Relaxed structures from a DFT study of these cases:
- the reaction AlCl3* + PMe3(g) → AlCl3(PMe3)* at a top Al atom (originally bonded to 3 O) on bare α-Al2O3(0001)
- the reaction AlCl3(PMe3)* + 3 H* (on O) → Al vacancy holding 3 H + AlCl3(PMe3)(g) at a top Al atom (originally bonded to 3 O) on bare α-Al2O3(0001)
- the reaction Al* + 3 HCl(g) + PMe3(g) → Al vacancy holding 3 H + AlCl3(PMe3)(g) at a top Al atom (originally bonded to 3 O) on bare α-Al2O3(0001)
- the etch reaction 1/2 Al2O3(s) + 3 HCl(g) + PMe3(g) → AlCl3(PMe3)(g) + 1.5 H2O(g) of bulk Al2O3 (R-3c)
- a top Al atom (originally bonded to 3 O) carrying 3 Cl (the surface has 3 H on its O atoms) on bare α-Al2O3(0001)
- a top Al atom (originally bonded to 3 O) carrying 3 Cl and 1 PMe3 (the surface has 3 H on its O atoms) on bare α-Al2O3(0001)

They can include metastable forms and reference structures, such as a clean host or a free molecule. Learned potentials proposed many of the starting structures, and made any amorphous part.

A slab (Al56C3Cl3H12O84P), relaxed in r2SCAN+rVV10 with the first 35 atoms held:
159
Lattice="12.5758 0 0 -6.2879 10.891 0 0 0 27.5" pbc="T T F"
Al 0.001 0 6
Al 8.085 1.556 6
Al 3.594 3.112 6
Al -0.897 4.668 6
Al 7.187 6.224 6
Al 2.696 7.78 6
Al -1.796 9.335 6
O 11.002 0.59 6.137
O 1.299 1.069 6.137
O 3.871 1.453 6.137
O 6.511 2.146 6.137
O 9.383 2.625 6.137
O -0.621 3.009 6.137
O 2.019 3.702 6.137
O 4.892 4.181 6.137
O 7.464 4.565 6.137
O -2.472 5.258 6.137
O 0.401 5.737 6.137
O 2.972 6.121 6.137
O 5.612 6.814 6.137
O -4.091 7.293 6.137
O -1.519 7.677 6.137
O 1.121 8.369 6.137
O 3.994 8.848 6.137
O 6.565 9.233 6.137
O -3.37 9.925 6.137
O -0.498 10.404 6.137
O 2.074 10.789 6.137
Al 5.391 1.038 7.002
Al 0.899 2.594 7.002
Al 8.984 4.149 7.002
Al 4.492 5.705 7.002
Al 0.001 7.261 7.002
Al -4.491 8.817 7.002
Al 3.594 10.373 7.002
Al 2.696 0.52 7.284
Al 10.779 2.077 7.288
Al 6.292 3.624 7.283
Al 1.792 5.185 7.282
Al -2.692 6.739 7.284
Al 5.393 8.303 7.282
Al 0.898 9.858 7.286
O 4.273 0.062 8.281
O 6.791 0.565 8.281
O 9.591 0.928 8.282
O -0.219 1.616 8.281
O 2.291 2.113 8.269
O 5.097 2.505 8.286
O 7.868 3.182 8.277
O 10.382 3.672 8.276
O 0.61 4.05 8.279
O 3.382 4.73 8.275
O 5.893 5.237 8.277
O 8.704 5.607 8.279
O -1.101 6.285 8.281
O 1.422 6.78 8.302
O 4.197 7.159 8.284
O 6.963 7.83 8.294
O -3.087 8.338 8.284
O -0.278 8.706 8.279
O 2.478 9.399 8.284
O 4.999 9.891 8.286
O -4.782 10.258 8.28
Al 0.005 0.002 9.18
Al 8.082 1.568 9.183
Al 3.567 3.099 9.172
Al -0.903 4.662 9.176
Al 7.207 6.205 9.183
Al 2.7 7.804 9.198
Al -1.783 9.338 9.174
Al 4.493 5.703 9.492
Al 5.397 1.047 9.612
Al 0.887 2.594 9.607
Al 8.99 4.142 9.626
Al 0.014 7.251 9.58
Al -4.494 8.812 9.567
Al 3.586 10.382 9.585
O 3.871 1.687 10.448
O 8.37 0.102 10.498
O 11.177 0.472 10.48
O 1.11 0.963 10.461
O 6.698 2.054 10.464
O 9.199 2.51 10.46
O -0.635 3.226 10.46
O 2.192 3.59 10.454
O 4.707 4.158 10.515
O 7.479 4.797 10.466
O -2.278 5.145 10.469
O 0.224 5.644 10.503
O 3.051 6.285 10.544
O 5.719 6.675 10.522
O 8.291 7.197 10.483
O -1.492 7.871 10.481
O 1.304 8.238 10.5
O 3.799 8.769 10.485
O 6.59 9.423 10.506
O -3.213 9.797 10.487
O -0.682 10.293 10.454
Al 10.77 2.073 11.431
Al -2.675 6.719 11.437
Al 2.704 0.542 11.468
Al 6.316 3.628 11.495
Al 1.767 5.133 11.513
Al 5.382 8.317 11.521
Al 0.882 9.893 11.499
Al 0.008 0.041 11.771
Al 8.086 1.585 11.778
Al 3.595 3.094 11.761
Al -0.925 4.65 11.769
Al 7.193 6.189 11.784
Al 2.684 7.796 11.805
Al -1.791 9.351 11.756
Al 4.47 5.715 12.121
O 6.931 0.489 12.631
O 9.613 1.152 12.63
O -0.394 1.57 12.617
O 2.477 2.008 12.613
O 5.125 2.677 12.599
O 7.69 3.109 12.633
O 10.481 3.547 12.581
O 0.593 4.206 12.647
O 3.2 4.633 12.596
O 6.025 5.116 12.573
O 8.736 5.756 12.59
O -1.31 6.179 12.639
O 1.563 6.658 12.636
O 4.216 7.356 12.606
O 6.807 7.738 12.623
O -2.914 8.21 12.606
Al -4.487 8.84 12.584
O -0.279 8.929 12.628
O 5.176 9.808 12.637
O -4.762 10.505 12.627
O -2.182 10.881 12.572
H 8.428 3.735 12.693
Al -0.014 7.261 12.68
O 2.282 9.321 12.652
Al 3.592 10.384 12.738
Al 5.363 1.046 13.041
Al 0.927 2.572 13.039
H 10.599 3.237 13.48
H 8.945 6.01 13.489
H 5.712 4.433 14.489
H 2.677 5.494 14.478
Cl 4.876 1.056 15.393
Cl 1.165 2.328 15.394
C 5.688 4.708 15.548
C 2.932 5.776 15.501
H 3.425 6.751 15.478
H 6.021 5.744 15.637
H 6.36 4.052 16.103
H 2.022 5.833 16.102
Al 3.235 2.306 16.153
P 4.033 4.553 16.231
C 4.184 5.005 17.983
H 4.565 6.026 18.054
Cl 3.008 1.675 18.158
H 4.87 4.325 18.486
H 3.214 4.942 18.474

A slab (Al56C3Cl3H12O84P), relaxed in r2SCAN+rVV10 with the first 35 atoms held:
159
Lattice="12.5758 0 0 -6.2879 10.891 0 0 0 27.5" pbc="T T F"
Al 0.001 0 6
Al 8.085 1.556 6
Al 3.594 3.112 6
Al -0.897 4.668 6
Al 7.187 6.224 6
Al 2.696 7.78 6
Al -1.796 9.335 6
O 11.002 0.59 6.137
O 1.299 1.069 6.137
O 3.871 1.453 6.137
O 6.511 2.146 6.137
O 9.383 2.625 6.137
O -0.621 3.009 6.137
O 2.019 3.702 6.137
O 4.892 4.181 6.137
O 7.464 4.565 6.137
O -2.472 5.258 6.137
O 0.401 5.737 6.137
O 2.972 6.121 6.137
O 5.612 6.814 6.137
O -4.091 7.293 6.137
O -1.519 7.677 6.137
O 1.121 8.369 6.137
O 3.994 8.848 6.137
O 6.565 9.233 6.137
O -3.37 9.925 6.137
O -0.498 10.404 6.137
O 2.074 10.789 6.137
Al 5.391 1.038 7.002
Al 0.899 2.594 7.002
Al 8.984 4.149 7.002
Al 4.492 5.705 7.002
Al 0.001 7.261 7.002
Al -4.491 8.817 7.002
Al 3.594 10.373 7.002
Al 2.695 0.518 7.284
Al 10.78 2.077 7.287
Al 6.293 3.625 7.281
Al 1.792 5.185 7.282
Al -2.693 6.74 7.286
Al 5.394 8.302 7.282
Al 0.897 9.858 7.285
O 4.277 0.063 8.278
O 6.793 0.565 8.281
O 9.592 0.93 8.284
O -0.219 1.614 8.284
O 2.292 2.111 8.271
O 5.098 2.505 8.286
O 7.87 3.179 8.273
O 10.383 3.67 8.279
O 0.611 4.047 8.278
O 3.381 4.73 8.274
O 5.892 5.24 8.275
O 8.706 5.604 8.278
O -1.1 6.285 8.28
O 1.422 6.782 8.301
O 4.195 7.161 8.284
O 6.961 7.829 8.295
O -3.088 8.335 8.282
O -0.279 8.707 8.28
O 2.477 9.402 8.285
O 4.994 9.893 8.284
O -4.782 10.258 8.278
Al 8.083 1.571 9.175
Al 3.567 3.098 9.171
Al -0.901 4.663 9.175
Al 7.211 6.207 9.185
Al 2.697 7.807 9.197
Al -1.789 9.336 9.171
Al -6.284 10.886 9.179
Al 4.491 5.707 9.486
Al 5.396 1.042 9.605
Al 0.887 2.59 9.607
Al 8.995 4.148 9.626
Al 0.01 7.252 9.584
Al -4.494 8.808 9.585
Al 3.587 10.384 9.584
O 7.467 4.784 10.446
O 8.372 0.106 10.503
O 11.168 0.477 10.489
O 1.111 0.96 10.466
O 3.876 1.685 10.452
O 6.701 2.055 10.458
O 9.189 2.517 10.472
O -0.631 3.224 10.463
O 2.196 3.586 10.455
O 4.705 4.152 10.5
O -2.273 5.145 10.472
O 0.235 5.638 10.493
O 3.054 6.286 10.542
O 5.71 6.665 10.535
O 8.285 7.19 10.482
O -1.493 7.873 10.484
O 1.304 8.24 10.501
O 3.799 8.772 10.486
O 6.575 9.431 10.492
O -3.2 9.806 10.468
O -0.675 10.299 10.458
Al 10.77 2.085 11.442
Al 6.301 3.633 11.437
Al 2.702 0.528 11.461
Al 1.779 5.139 11.508
Al -2.68 6.715 11.481
Al 5.393 8.317 11.521
Al 0.882 9.893 11.499
Al -1.795 9.345 11.744
Al 0.009 0.034 11.768
Al 8.091 1.586 11.767
Al 3.592 3.093 11.761
Al -0.898 4.661 11.761
Al 7.218 6.174 11.796
Al 2.691 7.802 11.804
Al 4.484 5.726 12.108
O 6.934 0.502 12.641
O 9.608 1.164 12.644
O -0.394 1.566 12.618
O 2.48 1.999 12.614
O 5.132 2.679 12.595
O 7.714 3.149 12.589
O 10.494 3.575 12.577
O 0.612 4.206 12.645
O 3.215 4.639 12.591
O 6.031 5.097 12.568
O 8.743 5.791 12.625
O -1.283 6.183 12.628
O 1.569 6.664 12.634
O 4.22 7.36 12.608
O 6.81 7.731 12.624
O -2.911 8.221 12.607
O -0.278 8.94 12.629
O 5.178 9.807 12.64
O -4.763 10.486 12.63
O -2.193 10.869 12.574
H 8.952 4.846 12.695
Al -0.005 7.275 12.695
Al -4.483 8.822 12.721
O 2.284 9.329 12.65
Al 3.596 10.392 12.723
Al 5.349 1.037 13.014
Al 0.928 2.568 13.032
H 7.388 3.174 13.489
H 10.571 3.29 13.488
H 2.588 5.508 14.448
H 5.608 4.668 14.514
Cl 4.896 1.127 15.385
Cl 1.161 2.304 15.393
C 2.766 5.784 15.49
H 3.187 6.792 15.516
C 5.568 4.896 15.585
H 5.85 5.943 15.715
H 1.825 5.758 16.042
H 6.272 4.259 16.122
Al 3.229 2.34 16.151
P 3.917 4.626 16.244
C 4.009 5.08 17.999
H 4.327 6.121 18.081
Cl 3.032 1.702 18.158
H 4.721 4.438 18.516
H 3.033 4.958 18.469

A slab (Al56C3Cl3H12O84P), relaxed in r2SCAN+rVV10 with the first 35 atoms held:
159
Lattice="12.5758 0 0 -6.2879 10.891 0 0 0 27.5" pbc="T T F"
Al 0.001 0 6
Al 8.085 1.556 6
Al 3.594 3.112 6
Al -0.897 4.668 6
Al 7.187 6.224 6
Al 2.696 7.78 6
Al -1.796 9.335 6
O 11.002 0.59 6.137
O 1.299 1.069 6.137
O 3.871 1.453 6.137
O 6.511 2.146 6.137
O 9.383 2.625 6.137
O -0.621 3.009 6.137
O 2.019 3.702 6.137
O 4.892 4.181 6.137
O 7.464 4.565 6.137
O -2.472 5.258 6.137
O 0.401 5.737 6.137
O 2.972 6.121 6.137
O 5.612 6.814 6.137
O -4.091 7.293 6.137
O -1.519 7.677 6.137
O 1.121 8.369 6.137
O 3.994 8.848 6.137
O 6.565 9.233 6.137
O -3.37 9.925 6.137
O -0.498 10.404 6.137
O 2.074 10.789 6.137
Al 5.391 1.038 7.002
Al 0.899 2.594 7.002
Al 8.984 4.149 7.002
Al 4.492 5.705 7.002
Al 0.001 7.261 7.002
Al -4.491 8.817 7.002
Al 3.594 10.373 7.002
Al 2.698 0.514 7.284
Al 10.775 2.075 7.28
Al 6.289 3.63 7.287
Al 1.802 5.191 7.285
Al -2.694 6.744 7.282
Al 5.387 8.296 7.283
Al 0.898 9.854 7.285
O 4.269 0.071 8.285
O 6.792 0.563 8.281
O 9.596 0.931 8.272
O -0.211 1.611 8.283
O 2.304 2.114 8.292
O 5.1 2.486 8.285
O 7.879 3.177 8.273
O 10.406 3.668 8.294
O 0.61 4.041 8.279
O 3.373 4.712 8.309
O 5.886 5.223 8.284
O 8.71 5.608 8.274
O -1.111 6.29 8.274
O 1.4 6.782 8.273
O 4.198 7.151 8.276
O 6.972 7.853 8.275
O -3.092 8.35 8.276
O -0.289 8.711 8.272
O 2.475 9.394 8.28
O 4.988 9.89 8.277
O -4.789 10.286 8.296
Al 8.092 1.561 9.166
Al 3.608 3.091 9.207
Al -0.888 4.695 9.183
Al 7.192 6.239 9.162
Al 2.691 7.77 9.175
Al -1.794 9.34 9.168
Al 6.259 10.875 9.19
Al 0.899 2.591 9.494
Al 5.398 1.028 9.619
Al 9.013 4.15 9.609
Al 4.485 5.706 9.613
Al -0.001 7.268 9.584
Al -4.491 8.826 9.589
Al 3.572 10.362 9.582
O 7.488 4.811 10.409
O -0.688 10.284 10.445
O 8.359 0.111 10.469
O 11.157 0.464 10.468
O 1.108 1.05 10.545
O 3.919 1.679 10.54
O 6.68 2.073 10.458
O 9.188 2.516 10.463
O -0.557 3.175 10.52
O 2.135 3.544 10.529
O 4.707 4.028 10.505
O -2.26 5.129 10.476
O 0.218 5.649 10.467
O 2.962 6.322 10.464
O 5.796 6.706 10.452
O 8.301 7.211 10.476
O -1.516 7.878 10.472
O 1.285 8.255 10.481
O 3.8 8.749 10.468
O 6.572 9.457 10.489
O -3.208 9.826 10.473
Al 6.361 3.716 11.297
Al 2.725 0.511 11.522
Al 10.723 2.055 11.465
Al 1.81 5.196 11.505
Al -2.697 6.73 11.473
Al 5.376 8.274 11.474
Al 0.878 9.873 11.463
Al -1.805 9.33 11.737
Al 8.053 1.573 11.756
Al -0.912 4.701 11.779
Al 7.174 6.194 11.758
Al 2.694 7.776 11.754
Al 6.256 10.883 11.801
Al 3.632 3.072 11.853
Al 0.873 2.585 12.12
O 7.609 3.125 12.52
O 6.002 5.064 12.536
O 6.914 0.472 12.568
O 9.565 1.146 12.641
O -0.433 1.549 12.591
O 2.426 2.001 12.612
O 10.489 3.579 12.585
O 0.618 4.233 12.584
O 3.235 4.636 12.605
O 8.71 5.796 12.586
O -1.292 6.213 12.635
O 1.578 6.674 12.643
O 4.211 7.352 12.588
O 6.777 7.718 12.626
O -2.925 8.217 12.608
O -0.289 8.939 12.627
O 2.274 9.305 12.613
O 5.137 9.771 12.636
O -4.784 10.456 12.635
O -2.199 10.838 12.604
H 8.953 4.867 12.707
Al 0.005 7.283 12.765
Al -4.501 8.793 12.752
Al 3.565 10.375 12.776
Al 4.49 5.737 13.045
O 4.975 2.579 13.156
Al 5.395 0.812 13.267
H -1.885 3.284 13.477
H 7.515 3.301 13.462
H 2.011 0.93 14.596
H 1.451 4.075 14.612
Al 5.002 3.166 14.84
Cl 4.56 5.471 15.263
Cl 5.416 0.593 15.447
C 2.12 1.093 15.669
Cl 6.976 3.411 15.664
C 1.62 3.93 15.682
P 2.911 2.693 15.961
H 2.733 0.299 16.092
H 1.137 1.1 16.144
H 1.926 4.881 16.114
H 0.697 3.591 16.157
C 3.242 2.745 17.748
H 3.973 1.979 18.005
H 3.644 3.722 18.021
H 2.321 2.568 18.305

A slab (Al56C3Cl3H12O84P), relaxed in r2SCAN+rVV10 with the first 35 atoms held:
159
Lattice="12.5758 0 0 -6.2879 10.891 0 0 0 27.5" pbc="T T F"
Al 0.001 0 6
Al 8.085 1.556 6
Al 3.594 3.112 6
Al -0.897 4.668 6
Al 7.187 6.224 6
Al 2.696 7.78 6
Al -1.796 9.335 6
O 11.002 0.59 6.137
O 1.299 1.069 6.137
O 3.871 1.453 6.137
O 6.511 2.146 6.137
O 9.383 2.625 6.137
O -0.621 3.009 6.137
O 2.019 3.702 6.137
O 4.892 4.181 6.137
O 7.464 4.565 6.137
O -2.472 5.258 6.137
O 0.401 5.737 6.137
O 2.972 6.121 6.137
O 5.612 6.814 6.137
O -4.091 7.293 6.137
O -1.519 7.677 6.137
O 1.121 8.369 6.137
O 3.994 8.848 6.137
O 6.565 9.233 6.137
O -3.37 9.925 6.137
O -0.498 10.404 6.137
O 2.074 10.789 6.137
Al 5.391 1.038 7.002
Al 0.899 2.594 7.002
Al 8.984 4.149 7.002
Al 4.492 5.705 7.002
Al 0.001 7.261 7.002
Al -4.491 8.817 7.002
Al 3.594 10.373 7.002
Al 2.699 0.515 7.283
Al 10.775 2.076 7.28
Al 6.289 3.629 7.287
Al 1.802 5.19 7.285
Al -2.694 6.743 7.282
Al 5.386 8.297 7.282
Al 0.899 9.855 7.284
O 4.266 0.07 8.286
O 6.791 0.563 8.28
O 9.597 0.931 8.269
O -0.209 1.614 8.281
O 2.304 2.116 8.292
O 5.099 2.485 8.283
O 7.877 3.179 8.277
O 10.404 3.671 8.292
O 0.61 4.044 8.281
O 3.373 4.712 8.31
O 5.886 5.222 8.285
O 8.707 5.608 8.277
O -1.112 6.289 8.275
O 1.399 6.781 8.273
O 4.2 7.15 8.275
O 6.973 7.852 8.276
O -3.092 8.349 8.279
O -0.289 8.709 8.272
O 2.477 9.393 8.275
O 4.993 9.89 8.277
O -4.788 10.285 8.296
Al 8.091 1.559 9.167
Al 3.61 3.09 9.208
Al -0.889 4.692 9.187
Al 7.188 6.234 9.159
Al 2.692 7.771 9.172
Al -1.792 9.341 9.17
Al 6.264 10.881 9.189
Al 0.899 2.595 9.499
Al 5.398 1.029 9.62
Al 9.007 4.147 9.611
Al 4.482 5.702 9.615
Al 0 7.266 9.582
Al -4.49 8.825 9.579
Al 3.574 10.364 9.579
O 7.49 4.816 10.432
O 5.794 6.712 10.448
O -0.693 10.279 10.441
O 8.361 0.111 10.457
O 11.167 0.463 10.46
O 1.112 1.05 10.537
O 3.917 1.681 10.535
O 6.674 2.071 10.462
O 9.196 2.514 10.455
O -0.564 3.182 10.513
O 2.131 3.549 10.533
O 4.711 4.03 10.508
O -2.268 5.131 10.477
O 0.208 5.655 10.477
O 2.959 6.323 10.461
O 8.3 7.209 10.479
O -1.517 7.875 10.473
O 1.284 8.257 10.476
O 3.799 8.752 10.462
O 6.582 9.452 10.496
O -3.214 9.818 10.486
Al 6.365 3.702 11.335
Al -2.696 6.726 11.444
Al 2.732 0.523 11.525
Al 10.732 2.048 11.454
Al 1.803 5.198 11.506
Al 5.365 8.284 11.472
Al 0.879 9.876 11.456
Al 7.146 6.208 11.748
Al 2.686 7.778 11.748
Al -1.804 9.332 11.746
Al 12.548 0.001 11.798
Al 8.061 1.577 11.755
Al -0.936 4.69 11.792
Al 3.644 3.085 11.853
Al 0.884 2.595 12.142
O 6.919 0.468 12.543
O 5.994 5.079 12.543
O 9.576 1.136 12.624
O -0.423 1.554 12.586
O 2.441 2.011 12.613
O 7.607 3.102 12.565
O 10.489 3.547 12.591
O 0.607 4.24 12.59
O 3.232 4.645 12.607
O 8.693 5.75 12.56
O -1.317 6.209 12.649
O 1.572 6.676 12.64
O 4.204 7.365 12.58
O 6.772 7.728 12.628
O -2.932 8.205 12.613
O -0.289 8.931 12.622
O 2.272 9.305 12.609
O 5.14 9.779 12.631
O -4.779 10.476 12.631
O -2.188 10.846 12.605
Al -4.507 8.813 12.674
H 8.313 3.735 12.763
Al -0.005 7.272 12.754
Al 3.564 10.37 12.791
Al 4.479 5.754 13.05
O 5.024 2.601 13.107
Al 5.414 0.824 13.26
H -1.865 3.232 13.471
H 8.874 5.917 13.486
H 2.051 0.988 14.626
H 1.548 4.091 14.632
Al 5.169 3.239 14.782
Cl 4.631 5.541 15.249
Cl 5.544 0.606 15.419
C 2.263 1.135 15.685
C 1.756 3.953 15.695
Cl 7.02 3.48 15.804
P 3.078 2.735 15.931
H 2.91 0.334 16.033
H 2.058 4.91 16.114
H 0.856 3.598 16.203
H 1.331 1.136 16.255
C 3.462 2.798 17.708
H 4.197 2.03 17.946
H 3.882 3.773 17.957
H 2.558 2.633 18.297

A slab (Al56C3Cl3H12O84P), relaxed in r2SCAN+rVV10 with the first 35 atoms held:
159
Lattice="12.5758 0 0 -6.2879 10.891 0 0 0 27.5" pbc="T T F"
Al 0.001 0 6
Al 8.085 1.556 6
Al 3.594 3.112 6
Al -0.897 4.668 6
Al 7.187 6.224 6
Al 2.696 7.78 6
Al -1.796 9.335 6
O 11.002 0.59 6.137
O 1.299 1.069 6.137
O 3.871 1.453 6.137
O 6.511 2.146 6.137
O 9.383 2.625 6.137
O -0.621 3.009 6.137
O 2.019 3.702 6.137
O 4.892 4.181 6.137
O 7.464 4.565 6.137
O -2.472 5.258 6.137
O 0.401 5.737 6.137
O 2.972 6.121 6.137
O 5.612 6.814 6.137
O -4.091 7.293 6.137
O -1.519 7.677 6.137
O 1.121 8.369 6.137
O 3.994 8.848 6.137
O 6.565 9.233 6.137
O -3.37 9.925 6.137
O -0.498 10.404 6.137
O 2.074 10.789 6.137
Al 5.391 1.038 7.002
Al 0.899 2.594 7.002
Al 8.984 4.149 7.002
Al 4.492 5.705 7.002
Al 0.001 7.261 7.002
Al -4.491 8.817 7.002
Al 3.594 10.373 7.002
Al 2.702 0.513 7.285
Al 10.774 2.073 7.272
Al 6.287 3.629 7.29
Al 1.806 5.196 7.285
Al -2.694 6.749 7.281
Al 5.385 8.294 7.281
Al 0.896 9.852 7.285
O 4.266 0.072 8.29
O 6.791 0.564 8.28
O 9.597 0.939 8.271
O -0.213 1.616 8.291
O 2.305 2.116 8.298
O 5.102 2.485 8.288
O 7.883 3.18 8.284
O 10.404 3.674 8.29
O 0.607 4.031 8.276
O 3.372 4.708 8.311
O 5.89 5.22 8.288
O 8.713 5.608 8.289
O -1.124 6.293 8.264
O 1.402 6.786 8.262
O 4.201 7.148 8.273
O 6.976 7.852 8.279
O -3.098 8.352 8.276
O -0.292 8.714 8.27
O 2.482 9.397 8.267
O 4.995 9.884 8.263
O -4.785 10.285 8.292
Al -0.889 4.707 9.13
Al 8.084 1.554 9.164
Al 3.615 3.091 9.215
Al 7.185 6.24 9.169
Al 2.692 7.766 9.183
Al -1.797 9.339 9.184
Al 6.273 10.858 9.172
Al 0.907 2.592 9.501
Al 5.398 1.024 9.629
Al 9.007 4.168 9.61
Al 4.483 5.71 9.619
Al 0.01 7.308 9.615
Al -4.481 8.817 9.591
Al 3.552 10.333 9.566
O 11.173 0.425 10.407
O 7.497 4.82 10.438
O 0.245 5.645 10.385
O 5.799 6.715 10.449
O -1.54 7.883 10.445
O 1.319 8.29 10.439
O -0.688 10.284 10.446
O 8.374 0.137 10.464
O 1.099 1.051 10.54
O 3.915 1.686 10.545
O 6.685 2.082 10.462
O 9.225 2.554 10.476
O -0.615 3.205 10.544
O 4.701 4.032 10.511
O -2.256 5.111 10.525
O 2.968 6.323 10.458
O 8.308 7.201 10.497
O 3.807 8.751 10.457
O 6.587 9.454 10.5
O -3.221 9.819 10.497
O 2.106 3.549 10.555
Al 10.759 1.937 11.277
Al 6.351 3.72 11.326
Al 2.744 0.514 11.536
Al 1.833 5.244 11.53
Al -2.666 6.742 11.488
Al 5.347 8.288 11.477
Al 0.863 9.847 11.493
Al -0.779 4.881 11.659
Al 12.563 0.006 11.798
Al 8.049 1.591 11.758
Al 7.161 6.218 11.758
Al 2.641 7.793 11.776
Al -1.766 9.296 11.773
Al 3.638 3.081 11.877
Al 0.879 2.615 12.142
O -0.481 1.608 12.522
O 5.989 5.093 12.534
O 6.926 0.478 12.562
O 9.614 1.229 12.586
O 2.423 2.008 12.621
O 7.576 3.108 12.562
O 0.57 4.251 12.587
O 3.23 4.649 12.618
O 8.709 5.715 12.599
O -1.283 6.227 12.622
O 1.501 6.695 12.582
O 4.188 7.373 12.58
O 6.771 7.739 12.634
O -2.94 8.203 12.632
O -0.263 8.873 12.598
O 2.294 9.351 12.615
O 5.127 9.816 12.623
O -2.18 10.831 12.605
Al -4.507 8.827 12.692
O -4.787 10.492 12.651
Al 3.563 10.439 12.81
H 8.146 3.802 12.912
O 4.993 2.591 13.139
Al 4.476 5.767 13.067
Al 5.411 0.814 13.283
Al -0.003 7.279 13.324
H 8.886 5.967 13.509
H 1.499 4.144 14.636
H 2.01 1.026 14.683
Al 5.105 3.22 14.823
O -0.003 7.225 15.042
Cl 4.641 5.544 15.254
Cl 5.467 0.578 15.441
H -0.024 8.044 15.536
C 2.19 1.198 15.745
C 1.709 4.032 15.7
Cl 6.988 3.43 15.79
P 3.006 2.799 15.974
H 2.824 0.402 16.128
H 2.01 5.006 16.081
H 0.802 3.711 16.215
H 1.242 1.215 16.286
C 3.387 2.888 17.749
H 4.114 2.118 18.006
H 3.812 3.864 17.984
H 2.478 2.741 18.335

A molecule (AlC3Cl3H9P), relaxed in r2SCAN+rVV10:
17
AlC3Cl3H9P
Al -1.114 1.675 -1.152
Cl 0.474 2.676 -2.139
Cl -2.418 0.567 -2.404
Cl -2.046 2.756 0.416
P 0.04 -0.058 0.041
C 0.967 -1.164 -1.054
C 1.241 0.589 1.231
C -1.081 -1.119 0.989
H 1.696 -0.579 -1.614
H 0.277 -1.622 -1.762
H 1.479 -1.942 -0.487
H 1.752 -0.219 1.754
H 1.971 1.201 0.701
H 0.721 1.221 1.951
H -1.632 -0.506 1.702
H -0.531 -1.896 1.522
H -1.796 -1.579 0.307

A molecule (AlC3Cl3H9P), relaxed in r2SCAN+rVV10:
17
AlC3Cl3H9P
Al 0.602 -1.225 1.867
Cl 0.251 -3.214 1.218
Cl -0.731 -0.493 3.345
Cl 2.639 -0.691 2.122
P -0.022 0.046 -0.066
C -1.764 -0.169 -0.512
C 0.224 1.826 0.159
C 0.93 -0.414 -1.536
H -2.386 0.149 0.325
H -2.019 0.412 -1.4
H -1.954 -1.226 -0.7
H 1.276 2.012 0.377
H -0.368 2.16 1.011
H -0.07 2.383 -0.732
H 0.623 0.168 -2.406
H 1.989 -0.248 -1.339
H 0.78 -1.476 -1.733
